Relaxed structures from a DFT study of Mn(EtCp)2 adsorbed on hydroxylated α-Al2O3(0001), with 15.3 bridging OH per nm²

They can include metastable forms and reference structures, such as a clean host or a free molecule. Learned potentials proposed many of the starting structures, and made any amorphous part.

The free adsorbate (C14H18Mn, net moment 5 μB), relaxed in r2SCAN+rVV10:
33
C14H18Mn
Mn -0.234 -0.496 -0.866
C -0.565 -1.023 1.483
C -1.73 -1.326 0.729
C -3.097 -0.737 0.911
C -3.106 0.785 1.031
C -1.375 -2.352 -0.194
C -0.004 -2.681 0.005
C 0.491 -1.858 1.04
H -0.496 -0.28 2.264
H -3.555 -1.168 1.809
H -3.729 -1.046 0.074
H -4.12 1.164 1.175
H -2.503 1.118 1.876
H -2.695 1.249 0.13
H -2.054 -2.834 -0.884
H 0.555 -3.428 -0.54
H 1.504 -1.848 1.413
C 0.659 1.729 -0.895
C 1.803 0.898 -0.982
C 2.953 0.834 -0.022
C 2.654 1.42 1.352
C 1.679 0.13 -2.168
C 0.468 0.489 -2.818
C -0.169 1.482 -2.025
H 0.441 2.429 -0.102
H 3.273 -0.208 0.083
H 3.81 1.362 -0.458
H 1.806 0.913 1.816
H 2.412 2.482 1.284
H 3.515 1.319 2.014
H 2.391 -0.605 -2.517
H 0.11 0.101 -3.761
H -1.094 1.987 -2.26

A slab (Al49C14H39MnO84, net moment 5 μB), relaxed in r2SCAN+rVV10 with the first 35 atoms held:
187
Lattice="12.5758 0 0 -6.2879 10.891 0 0 0 31" pbc="T T F"
Al 0.001 0 5
Al 8.085 1.556 5
Al 3.594 3.112 5
Al -0.897 4.668 5
Al 7.187 6.224 5
Al 2.696 7.78 5
Al -1.796 9.335 5
O 11.002 0.59 5.137
O 1.299 1.069 5.137
O 3.871 1.453 5.137
O 6.511 2.146 5.137
O 9.383 2.625 5.137
O -0.621 3.009 5.137
O 2.019 3.702 5.137
O 4.892 4.181 5.137
O 7.464 4.565 5.137
O -2.472 5.258 5.137
O 0.401 5.737 5.137
O 2.972 6.121 5.137
O 5.612 6.814 5.137
O -4.091 7.293 5.137
O -1.519 7.677 5.137
O 1.121 8.369 5.137
O 3.994 8.848 5.137
O 6.565 9.233 5.137
O -3.37 9.925 5.137
O -0.498 10.404 5.137
O 2.074 10.789 5.137
Al 5.391 1.038 6.002
Al 0.899 2.594 6.002
Al 8.984 4.149 6.002
Al 4.492 5.705 6.002
Al 0.001 7.261 6.002
Al -4.49 8.817 6.002
Al 3.594 10.373 6.002
Al 2.696 0.519 6.28
Al 10.78 2.075 6.281
Al 6.289 3.631 6.281
Al 1.797 5.187 6.281
Al -2.694 6.742 6.281
Al 5.39 8.298 6.281
Al 0.899 9.854 6.28
O 4.275 0.066 7.28
O 6.789 0.559 7.278
O 9.597 0.933 7.279
O -0.217 1.621 7.28
O 2.297 2.116 7.278
O 5.106 2.489 7.279
O 7.868 3.177 7.281
O 10.382 3.671 7.278
O 0.614 4.045 7.279
O 3.377 4.733 7.281
O 5.89 5.226 7.279
O 8.699 5.601 7.28
O -1.114 6.289 7.28
O 1.399 6.783 7.278
O 4.208 7.156 7.279
O 6.97 7.844 7.281
O -3.092 8.338 7.278
O -0.283 8.712 7.278
O 2.478 9.401 7.281
O 4.992 9.895 7.278
O -4.775 10.268 7.277
Al -1.795 9.334 8.148
Al -6.286 10.89 8.147
Al 8.086 1.556 8.151
Al 3.594 3.111 8.152
Al -0.898 4.667 8.152
Al 7.187 6.221 8.153
Al 2.696 7.778 8.151
Al 5.387 1.038 8.611
Al 0.895 2.595 8.611
Al 8.98 4.151 8.613
Al 4.489 5.706 8.613
Al -0.001 7.261 8.612
Al -4.493 8.816 8.611
Al 3.589 10.373 8.611
O 8.36 0.121 9.466
O 11.181 0.478 9.47
O 1.112 0.963 9.461
O 3.868 1.677 9.464
O 6.693 2.034 9.468
O 9.196 2.521 9.467
O -0.624 3.233 9.464
O 2.202 3.59 9.47
O 4.704 4.077 9.469
O 7.461 4.788 9.466
O -2.288 5.146 9.467
O 0.215 5.632 9.467
O 2.969 6.344 9.463
O 5.798 6.701 9.469
O 8.298 7.187 9.468
O -1.521 7.899 9.46
O 1.305 8.257 9.468
O 3.806 8.743 9.464
O 6.563 9.455 9.461
O -3.187 9.813 9.466
O -0.683 10.298 9.464
Al 2.696 0.518 10.384
Al 10.778 2.075 10.391
Al 6.288 3.631 10.39
Al 1.798 5.186 10.389
Al -2.692 6.74 10.389
Al 5.389 8.296 10.384
Al 0.899 9.852 10.389
Al 12.555 0.019 10.713
Al 8.059 1.576 10.72
Al 3.57 3.132 10.725
Al -0.919 4.689 10.723
Al 7.167 6.244 10.727
Al 2.674 7.8 10.723
Al -1.815 9.35 10.715
O 6.933 0.445 11.61
H 4.83 0.601 11.63
O 9.596 1.109 11.585
O -0.417 1.545 11.615
O 2.443 1.998 11.609
H 0.335 2.161 11.64
O 5.111 2.656 11.569
O 7.66 3.098 11.628
O -2.045 3.557 11.612
H 8.412 3.714 11.646
O 0.621 4.213 11.572
O 3.17 4.654 11.631
O 6.04 5.114 11.615
O 8.709 5.766 11.567
O -1.323 6.208 11.627
O 1.55 6.669 11.613
O 4.217 7.323 11.559
O 6.766 7.769 11.631
O -2.944 8.224 11.601
H 7.517 8.388 11.638
O -0.276 8.877 11.566
O 2.274 9.325 11.625
O 5.142 9.779 11.604
H 3.023 9.945 11.641
O -4.771 10.437 11.567
O -2.212 10.877 11.617
H 3.924 5.267 11.65
H -0.574 6.827 11.657
H 7.322 0.163 12.442
H -1.661 3.283 12.449
H 6.432 4.824 12.442
H 1.945 6.386 12.441
H 5.528 9.487 12.435
H 9.701 1.428 12.483
H 2.82 1.729 12.451
H 5.274 2.902 12.48
H 0.781 4.483 12.475
H 8.913 5.976 12.478
H 4.394 7.54 12.474
H -2.587 7.954 12.451
H -0.114 9.113 12.479
H -4.626 10.711 12.474
H 11.368 0.528 13.54
H -2.975 9.989 13.566
H 8.048 7.817 13.935
H 3.506 9.302 13.903
H 4.391 1.106 13.991
H 5.46 7.731 14.271
C -3.342 9.626 14.518
C 11.511 0.391 14.604
H 3.916 6.918 14.591
C -4.133 8.451 14.718
H 3.016 1.907 14.77
C 4.036 1.541 14.929
C 4.578 7.724 14.922
C 3.864 9.079 14.913
H 0.134 2.201 15.152
H 4.665 2.403 15.162
Mn -5.426 10.244 15.287
C 4.712 10.218 15.399
C -0.336 1.276 15.456
H 2.97 9.007 15.541
C -3.052 10.187 15.794
H 4.927 7.472 15.926
C 4.074 0.512 16.055
C -4.331 8.297 16.114
H 5.115 0.203 16.213
H 7.675 7.514 16.591
C 5.143 10.443 16.731
C -0.392 0.751 16.772
C -3.672 9.367 16.769
H 3.757 0.974 16.995
H 0.06 1.188 17.65
H 4.934 9.802 17.577
H -3.657 9.543 17.835

A slab (Al49C14H39MnO84, net moment 5 μB), relaxed in r2SCAN+rVV10 with the first 35 atoms held:
187
Lattice="12.5758 0 0 -6.2879 10.891 0 0 0 31" pbc="T T F"
Al 0.001 0 5
Al 8.085 1.556 5
Al 3.594 3.112 5
Al -0.897 4.668 5
Al 7.187 6.224 5
Al 2.696 7.78 5
Al -1.796 9.335 5
O 11.002 0.59 5.137
O 1.299 1.069 5.137
O 3.871 1.453 5.137
O 6.511 2.146 5.137
O 9.383 2.625 5.137
O -0.621 3.009 5.137
O 2.019 3.702 5.137
O 4.892 4.181 5.137
O 7.464 4.565 5.137
O -2.472 5.258 5.137
O 0.401 5.737 5.137
O 2.972 6.121 5.137
O 5.612 6.814 5.137
O -4.091 7.293 5.137
O -1.519 7.677 5.137
O 1.121 8.369 5.137
O 3.994 8.848 5.137
O 6.565 9.233 5.137
O -3.37 9.925 5.137
O -0.498 10.404 5.137
O 2.074 10.789 5.137
Al 5.391 1.038 6.002
Al 0.899 2.594 6.002
Al 8.984 4.149 6.002
Al 4.492 5.705 6.002
Al 0.001 7.261 6.002
Al -4.49 8.817 6.002
Al 3.594 10.373 6.002
Al 2.696 0.519 6.281
Al 10.78 2.075 6.28
Al 6.289 3.631 6.281
Al 1.798 5.187 6.281
Al -2.694 6.743 6.281
Al 5.391 8.298 6.281
Al 0.899 9.854 6.281
O 4.276 0.066 7.282
O 6.789 0.559 7.279
O 9.598 0.933 7.279
O -0.216 1.621 7.28
O 2.298 2.115 7.278
O 5.107 2.489 7.28
O 7.869 3.177 7.28
O 10.382 3.671 7.277
O 0.615 4.044 7.278
O 3.377 4.733 7.282
O 5.89 5.227 7.277
O 8.699 5.6 7.278
O -1.114 6.289 7.28
O 1.399 6.783 7.278
O 4.208 7.156 7.279
O 6.97 7.845 7.279
O -3.092 8.339 7.278
O -0.283 8.713 7.28
O 2.479 9.401 7.281
O 4.992 9.894 7.278
O -4.774 10.268 7.278
Al -0.897 4.667 8.147
Al -6.286 10.889 8.149
Al 8.086 1.555 8.151
Al 3.595 3.11 8.153
Al 7.187 6.222 8.151
Al 2.696 7.778 8.152
Al -1.795 9.334 8.154
Al 5.387 1.038 8.614
Al 0.898 2.593 8.61
Al 8.98 4.151 8.611
Al 4.489 5.705 8.612
Al -0.002 7.263 8.612
Al -4.492 8.817 8.611
Al 3.59 10.373 8.611
O 8.361 0.121 9.467
O 11.184 0.477 9.467
O 1.114 0.962 9.463
O 3.869 1.677 9.466
O 6.695 2.034 9.47
O 9.198 2.522 9.466
O -0.621 3.233 9.462
O 2.203 3.589 9.47
O 4.705 4.076 9.468
O 7.46 4.787 9.463
O -2.288 5.145 9.467
O 0.218 5.631 9.462
O 2.971 6.345 9.465
O 5.796 6.701 9.466
O 8.298 7.187 9.463
O -1.522 7.901 9.463
O 1.305 8.258 9.471
O 3.807 8.744 9.467
O 6.564 9.455 9.461
O -3.186 9.813 9.469
O -0.683 10.3 9.469
Al 2.698 0.516 10.392
Al 10.781 2.074 10.385
Al 6.288 3.63 10.391
Al 1.801 5.186 10.387
Al -2.696 6.742 10.391
Al 5.392 8.295 10.384
Al 0.899 9.854 10.393
Al 12.557 0.015 10.716
Al 8.064 1.575 10.721
Al 3.572 3.131 10.725
Al -0.915 4.686 10.712
Al 7.166 6.243 10.722
Al 2.674 7.801 10.725
Al -1.818 9.354 10.727
O 6.942 0.447 11.615
O 9.607 1.107 11.574
O -0.413 1.546 11.608
O 2.442 2.002 11.61
H 0.344 2.156 11.61
O 5.114 2.656 11.572
O 7.67 3.101 11.627
O -2.038 3.56 11.613
H 8.418 3.725 11.619
O 0.622 4.215 11.572
O 3.172 4.654 11.629
O 6.039 5.113 11.61
H 3.928 5.267 11.649
O 8.706 5.772 11.566
O -1.304 6.216 11.606
O 1.551 6.668 11.616
H -0.556 6.838 11.615
O 4.216 7.323 11.567
O 6.763 7.766 11.624
O -2.946 8.223 11.607
O -0.274 8.88 11.567
O 2.275 9.322 11.633
O 5.145 9.777 11.61
O -4.77 10.436 11.57
O -2.221 10.876 11.631
H 4.82 0.6 11.658
H 7.52 8.375 11.651
H 3.029 9.937 11.654
H 7.334 0.161 12.444
H -1.648 3.283 12.448
H 1.956 6.377 12.437
H 5.551 9.475 12.426
H 9.739 1.405 12.474
H 2.813 1.726 12.451
H 5.274 2.918 12.478
H 0.773 4.493 12.476
H 6.421 4.852 12.452
H 8.837 5.995 12.49
H 4.393 7.57 12.474
H -2.598 7.947 12.459
H -0.118 9.116 12.481
H -4.606 10.685 12.48
H 11.378 0.465 13.627
H -1.976 5.495 13.556
H 0.3 2.53 13.824
H 8.488 3.85 13.873
H -0.562 7.303 13.949
H 2.942 10.295 14.264
C -2.513 5.326 14.482
H 9.126 1.142 14.589
H -1.741 8.457 14.59
C 11.149 0.337 14.687
C 8.957 4.441 14.651
C -0.855 7.866 14.839
C 9.635 0.214 14.877
C 0.042 2.47 14.872
H 5.328 10.284 14.996
H -0.045 8.559 15.081
C -0.795 1.472 15.438
C -2.237 5.944 15.729
H 1.127 4.192 15.786
H 9.376 0.017 15.92
C 0.481 3.334 15.905
Mn -1.972 3.473 15.883
C 8.559 4.505 16.015
C -1.139 6.928 16.01
H -0.213 6.398 16.268
H 7.725 3.981 16.46
C 9.415 5.431 16.672
C -0.876 1.734 16.838
H -1.405 7.51 16.897
C -0.081 2.884 17.122
H 11.18 1.129 17.568
H -3.212 5.707 17.716
H 0.074 3.319 18.098

A slab (Al49C14H39MnO84, net moment 5 μB), relaxed in r2SCAN+rVV10 with the first 35 atoms held:
187
Lattice="12.5758 0 0 -6.2879 10.891 0 0 0 31" pbc="T T F"
Al 0.001 0 5
Al 8.085 1.556 5
Al 3.594 3.112 5
Al -0.897 4.668 5
Al 7.187 6.224 5
Al 2.696 7.78 5
Al -1.796 9.335 5
O 11.002 0.59 5.137
O 1.299 1.069 5.137
O 3.871 1.453 5.137
O 6.511 2.146 5.137
O 9.383 2.625 5.137
O -0.621 3.009 5.137
O 2.019 3.702 5.137
O 4.892 4.181 5.137
O 7.464 4.565 5.137
O -2.472 5.258 5.137
O 0.401 5.737 5.137
O 2.972 6.121 5.137
O 5.612 6.814 5.137
O -4.091 7.293 5.137
O -1.519 7.677 5.137
O 1.121 8.369 5.137
O 3.994 8.848 5.137
O 6.565 9.233 5.137
O -3.37 9.925 5.137
O -0.498 10.404 5.137
O 2.074 10.789 5.137
Al 5.391 1.038 6.002
Al 0.899 2.594 6.002
Al 8.984 4.149 6.002
Al 4.492 5.705 6.002
Al 0.001 7.261 6.002
Al -4.49 8.817 6.002
Al 3.594 10.373 6.002
Al 2.696 0.519 6.28
Al 10.78 2.075 6.28
Al 6.289 3.631 6.281
Al 1.797 5.187 6.281
Al -2.694 6.742 6.281
Al 5.39 8.298 6.281
Al 0.899 9.854 6.281
O 4.276 0.066 7.28
O 6.789 0.559 7.279
O 9.598 0.933 7.278
O -0.217 1.622 7.278
O 2.298 2.116 7.278
O 5.107 2.489 7.28
O 7.868 3.176 7.282
O 10.382 3.671 7.278
O 0.615 4.045 7.28
O 3.377 4.733 7.281
O 5.89 5.226 7.278
O 8.699 5.6 7.279
O -1.114 6.289 7.281
O 1.4 6.783 7.279
O 4.208 7.156 7.28
O 6.97 7.844 7.28
O -3.092 8.337 7.276
O -0.283 8.712 7.28
O 2.479 9.4 7.281
O 4.992 9.894 7.277
O -4.775 10.268 7.277
Al 0.001 0 8.148
Al -1.796 9.333 8.149
Al 8.087 1.554 8.152
Al 3.595 3.111 8.151
Al -0.898 4.667 8.152
Al 7.187 6.221 8.151
Al 2.697 7.778 8.152
Al 5.389 1.038 8.611
Al 0.895 2.597 8.61
Al 8.98 4.149 8.612
Al 4.49 5.705 8.613
Al -0.001 7.261 8.613
Al -4.496 8.816 8.609
Al 3.592 10.373 8.612
O 8.361 0.12 9.463
O 11.186 0.48 9.467
O 1.109 0.966 9.456
O 3.869 1.675 9.465
O 6.693 2.031 9.473
O 9.197 2.52 9.467
O -0.622 3.233 9.465
O 2.203 3.59 9.469
O 4.705 4.074 9.468
O 7.46 4.786 9.463
O -2.287 5.145 9.467
O 0.215 5.632 9.468
O 2.972 6.343 9.467
O 5.796 6.7 9.47
O 8.298 7.186 9.465
O -1.52 7.899 9.466
O 1.304 8.256 9.47
O 3.808 8.743 9.468
O 6.559 9.454 9.459
O -3.184 9.811 9.458
O -0.684 10.301 9.47
Al 2.689 0.516 10.372
Al 10.782 2.075 10.389
Al 6.289 3.627 10.39
Al 1.798 5.185 10.39
Al -2.694 6.739 10.387
Al 5.392 8.296 10.392
Al 0.902 9.851 10.387
Al 12.552 0.02 10.717
Al 8.066 1.576 10.723
Al 3.57 3.13 10.723
Al -0.919 4.689 10.725
Al 7.166 6.237 10.723
Al 2.676 7.798 10.725
Al -1.819 9.352 10.719
O -4.762 10.432 11.532
O 6.954 0.437 11.618
H 4.796 0.612 11.632
O 9.608 1.101 11.568
O -0.416 1.542 11.628
O 2.438 1.999 11.603
H 0.338 2.158 11.639
O 5.109 2.652 11.578
O 7.661 3.096 11.628
O -2.044 3.556 11.61
O 0.621 4.212 11.571
O 3.172 4.65 11.634
O 6.038 5.11 11.611
O 8.71 5.762 11.56
O -1.323 6.211 11.631
O 1.55 6.666 11.612
O 4.218 7.325 11.575
O 6.774 7.766 11.623
O -2.95 8.226 11.606
H 7.532 8.376 11.602
O -0.281 8.884 11.576
O 2.275 9.319 11.628
O 5.143 9.782 11.609
H 3.031 9.932 11.648
O -2.232 10.873 11.626
H 8.412 3.713 11.651
H 3.925 5.265 11.655
H -0.572 6.828 11.657
H 7.383 0.14 12.426
H 2.805 1.715 12.445
H -1.657 3.273 12.442
H 1.942 6.386 12.443
H -2.578 7.936 12.441
H -4.566 10.646 12.444
H 9.773 1.344 12.479
H 5.255 2.961 12.473
H 0.788 4.47 12.477
H 6.413 4.836 12.452
H 8.896 5.981 12.473
H 4.376 7.599 12.479
H -0.123 9.17 12.475
H 5.506 9.534 12.463
H 5.625 0.84 13.514
H -5.039 8.991 13.664
H 0.685 0.742 13.946
H 6.538 3.422 14.19
H 7.996 6.839 14.168
H 4.003 3.15 14.268
C 5.386 0.651 14.55
H -2.88 7.186 14.538
C -4.937 9.575 14.568
C 1.071 0.08 14.713
H 5.695 4.9 14.716
H -0.292 9.398 14.84
C 5.914 3.86 14.976
C -3.819 6.803 14.953
Mn -2.946 10.678 15.025
C 4.623 3.054 15.169
H 8.915 5.758 15.224
C -0.708 10.31 15.248
C 4.896 1.612 15.476
C -4.568 9.059 15.84
H 6.509 3.855 15.892
H 4.038 3.495 15.981
C 1.276 0.414 16.076
C -4.257 7.626 16.16
H 1.161 1.397 16.51
H 7.426 7.16 16.596
C -1.079 10.521 16.601
C 4.789 0.972 16.733
C -4.611 10.135 16.76
H -3.49 7.582 16.939
H -1.065 9.776 17.383
H 4.404 1.428 17.635
H -4.346 10.073 17.806

The free adsorbate (C14H18Mn, net moment 5 μB), relaxed in r2SCAN+rVV10:
33
C14H18Mn
Mn -0.024 0.038 -0.276
C -1.921 1.162 -0.901
C -2.402 0.063 -0.134
C -3.267 -1.051 -0.64
C -2.771 -2.447 -0.266
C -1.956 0.258 1.199
C -1.224 1.469 1.261
C -1.198 2.034 -0.035
H -2.127 1.331 -1.949
H -3.348 -0.969 -1.728
H -4.283 -0.918 -0.251
H -3.451 -3.218 -0.632
H -1.782 -2.634 -0.692
H -2.69 -2.558 0.816
H -2.138 -0.409 2.029
H -0.751 1.88 2.141
H -0.737 2.969 -0.317
C 2.066 -0.547 -1.003
C 2.32 0.004 0.285
C 3.125 1.229 0.598
C 2.968 2.357 -0.417
C 1.709 -0.853 1.234
C 1.095 -1.93 0.553
C 1.311 -1.747 -0.835
H 2.427 -0.159 -1.944
H 2.849 1.588 1.594
H 4.185 0.955 0.662
H 1.925 2.676 -0.488
H 3.286 2.043 -1.412
H 3.569 3.224 -0.137
H 1.7 -0.69 2.302
H 0.54 -2.738 1.007
H 0.995 -2.411 -1.626
